Relaxed surfaces of SrAu5In (I-4m2)

Miller indices refer to the conventional cell with roughly a = 7.3 Å, c = 5.5 Å. A slab's termination, or an adsorbate's site, needn't be the most stable one. Unless it was free, the lattice is the bulk crystal's, which may come from another functional.

A (110) slab (10 Au, 2 In and 2 Sr atoms), relaxed in RPBE with the first 7 atoms held:
14
Lattice="5.5956 0 0 2.7978 5.2689 0 0 0 23.9093" pbc="T T F"
Sr 0 0 10.94
Au 2.798 2.028 10.94
Au 5.596 3.24 10.94
Au 2.798 0 12.969
In 1.399 2.634 13.575
Au 4.197 2.634 13.575
Au 0 0 14.181
Au 0 0 7.863
In 4.197 2.634 8.208
Au 1.399 2.634 8.485
Au 2.798 0 8.619
Sr 2.798 0 16.216
Au 5.604 2.082 16.293
Au 2.789 3.187 16.293

A (110) slab (10 Au, 2 In and 2 Sr atoms), relaxed in RPBE with the first 7 atoms held:
14
Lattice="5.5956 0 0 2.7978 5.2689 0 0 0 23.9093" pbc="T T F"
Au 0 0 6.613
In 4.197 2.634 6.958
Au 1.399 2.634 7.235
Au 2.798 0 7.369
Sr 0 0 9.69
Au 2.798 2.028 9.69
Au 5.596 3.24 9.69
Au 2.798 0 11.823
Au 4.197 2.634 12.114
In 1.399 2.634 12.467
Au 0 0 13.025
Sr 2.798 0 15.058
Au 5.559 2.091 15.092
Au 2.834 3.178 15.092

A (110) slab (10 Au, 2 In and 2 Sr atoms), relaxed in RPBE with the first 7 atoms held:
14
Lattice="5.5956 0 0 2.7978 5.2689 0 0 0 23.9093" pbc="T T F"
Sr 2.798 0 6.444
Au 5.604 2.082 6.366
Au 2.789 3.187 6.366
Au 0 0 8.478
In 1.399 2.634 9.084
Au 4.197 2.634 9.084
Au 2.798 0 9.69
Sr 0 0 11.737
Au 2.841 1.945 11.76
Au 5.552 3.323 11.76
Au 2.798 0 14.096
Au 1.399 2.634 14.168
In 4.197 2.634 14.479
Au 0 0 14.822

A (110) slab with H added as an adsorbate (30 Au, 1 H, 6 In and 6 Sr atoms), relaxed in RPBE with the first 21 atoms held:
43
Lattice="8.3934 5.2689 0 -8.3934 5.2689 0 0 0 23.9093" pbc="T T F"
Au 0 0 6.613
Au -2.798 5.269 6.613
Au 2.798 5.269 6.613
In -1.399 2.634 6.958
In 4.197 2.634 6.958
In 1.399 7.903 6.958
Au -4.197 2.634 7.235
Au 1.399 2.634 7.235
Au -1.399 7.903 7.235
Au -5.596 5.269 7.369
Au 0 5.269 7.369
Au 5.596 5.269 7.369
Sr 0 0 9.69
Au -2.798 2.028 9.69
Au 2.798 2.028 9.69
Au 0 3.24 9.69
Sr -2.798 5.269 9.69
Sr 2.798 5.269 9.69
Au 0 7.297 9.69
Au -2.798 8.509 9.69
Au 2.798 8.509 9.69
Au -5.594 5.24 11.802
Au -0.082 5.219 11.814
Au 5.751 5.34 11.792
Au -1.443 2.721 12.095
Au 1.473 7.608 12.104
Au 4.178 2.871 12.209
In 1.382 2.529 12.43
In -1.375 7.901 12.362
In -4.202 2.667 12.563
Au -2.887 5.297 13.048
Au 0.116 10.353 13.062
Au 2.811 5.294 13.169
Au -0.188 2.063 14.898
Au 3.011 3.245 14.995
Sr 5.68 5.247 15.044
Au -2.463 7.305 15.04
Sr -5.571 5.338 15.114
Sr 0.093 5.251 15.058
Au -2.8 3.188 15.16
Au 2.837 7.424 15.193
Au 0.178 8.445 15.27
H 3.069 2.493 16.454

A (110) slab with O added as an adsorbate (30 Au, 6 In, 1 O and 6 Sr atoms), relaxed in RPBE with the first 21 atoms held:
43
Lattice="8.3934 5.2689 0 -8.3934 5.2689 0 0 0 23.9093" pbc="T T F"
Au 0 0 6.613
Au -2.798 5.269 6.613
Au 2.798 5.269 6.613
In -1.399 2.634 6.958
In 4.197 2.634 6.958
In 1.399 7.903 6.958
Au -4.197 2.634 7.235
Au 1.399 2.634 7.235
Au -1.399 7.903 7.235
Au -5.596 5.269 7.369
Au 0 5.269 7.369
Au 5.596 5.269 7.369
Sr 0 0 9.69
Au -2.798 2.028 9.69
Au 2.798 2.028 9.69
Au 0 3.24 9.69
Sr -2.798 5.269 9.69
Sr 2.798 5.269 9.69
Au 0 7.297 9.69
Au -2.798 8.509 9.69
Au 2.798 8.509 9.69
Au 0 5.269 11.805
Au -5.534 5.234 11.899
Au 5.534 5.304 11.899
Au -1.458 2.645 12.087
Au 1.458 7.893 12.087
Au 4.197 2.634 12.183
In 1.328 2.507 12.308
In -1.328 8.03 12.308
In -4.197 2.634 12.71
Au 0 0 13.055
Au -2.762 5.082 13.055
Au 2.762 5.456 13.055
Au 2.362 3.274 14.758
Au -2.362 7.264 14.758
Au -0.186 2.033 15.079
Sr 0 5.269 15.06
Au 0.186 8.504 15.079
Au -2.801 2.94 15.317
Au 2.801 7.597 15.317
Sr 5.095 4.83 15.504
Sr -5.095 5.708 15.504
O 4.197 2.634 16.045

A (110) slab with O added as an adsorbate (30 Au, 6 In, 1 O and 6 Sr atoms), relaxed in RPBE with the first 21 atoms held:
43
Lattice="8.3934 5.2689 0 -8.3934 5.2689 0 0 0 23.9093" pbc="T T F"
Au 0 0 6.613
Au -2.798 5.269 6.613
Au 2.798 5.269 6.613
In -1.399 2.634 6.958
In 4.197 2.634 6.958
In 1.399 7.903 6.958
Au -4.197 2.634 7.235
Au 1.399 2.634 7.235
Au -1.399 7.903 7.235
Au -5.596 5.269 7.369
Au 0 5.269 7.369
Au 5.596 5.269 7.369
Sr 0 0 9.69
Au -2.798 2.028 9.69
Au 2.798 2.028 9.69
Au 0 3.24 9.69
Sr -2.798 5.269 9.69
Sr 2.798 5.269 9.69
Au 0 7.297 9.69
Au -2.798 8.509 9.69
Au 2.798 8.509 9.69
Au 0 5.269 11.727
Au 5.594 5.241 11.9
Au -5.594 5.297 11.9
Au 4.197 2.634 12.092
Au -1.398 2.59 12.174
Au 1.398 7.947 12.174
In -4.197 2.634 12.418
In 1.413 2.705 12.447
In -1.413 7.833 12.447
Au 0 0 12.813
Au -2.855 5.257 13.036
Au 2.855 5.281 13.036
Au -0.023 2.228 14.9
Au 0.023 8.31 14.9
Au -2.829 3.121 15.018
Au 2.875 3.121 14.997
Sr 0 5.269 14.972
Au -2.875 7.417 14.997
Au 2.829 7.417 15.018
Sr -6.12 5.282 15.522
Sr 6.12 5.256 15.522
O 0 0 16.007

A (110) slab (30 Au, 6 In and 6 Sr atoms), relaxed in RPBE with the first 21 atoms held:
42
Lattice="8.3934 5.2689 0 -8.3934 5.2689 0 0 0 23.9093" pbc="T T F"
Au 0 0 6.613
Au -2.798 5.269 6.613
Au 2.798 5.269 6.613
In -1.399 2.634 6.958
In 4.197 2.634 6.958
In 1.399 7.903 6.958
Au -4.197 2.634 7.235
Au 1.399 2.634 7.235
Au -1.399 7.903 7.235
Au -5.596 5.269 7.369
Au 0 5.269 7.369
Au 5.596 5.269 7.369
Sr 0 0 9.69
Au -2.798 2.028 9.69
Au 2.798 2.028 9.69
Au 0 3.24 9.69
Sr -2.798 5.269 9.69
Sr 2.798 5.269 9.69
Au 0 7.297 9.69
Au -2.798 8.509 9.69
Au 2.798 8.509 9.69
Au -5.605 5.263 11.818
Au 0 5.269 11.818
Au 5.605 5.274 11.818
Au 4.197 2.634 12.106
Au -1.405 2.661 12.106
Au 1.405 7.877 12.106
In -4.197 2.634 12.541
In 1.397 2.63 12.536
In -1.397 7.907 12.536
Au 0 0 13.062
Au -2.805 5.267 13.058
Au 2.805 5.271 13.058
Au -0.04 2.107 15.119
Au -2.751 3.158 15.118
Au 2.846 3.166 15.11
Sr -5.596 5.272 15.083
Sr 0 5.269 15.084
Sr 5.596 5.265 15.083
Au -2.846 7.372 15.11
Au 2.751 7.38 15.118
Au 0.04 8.431 15.119
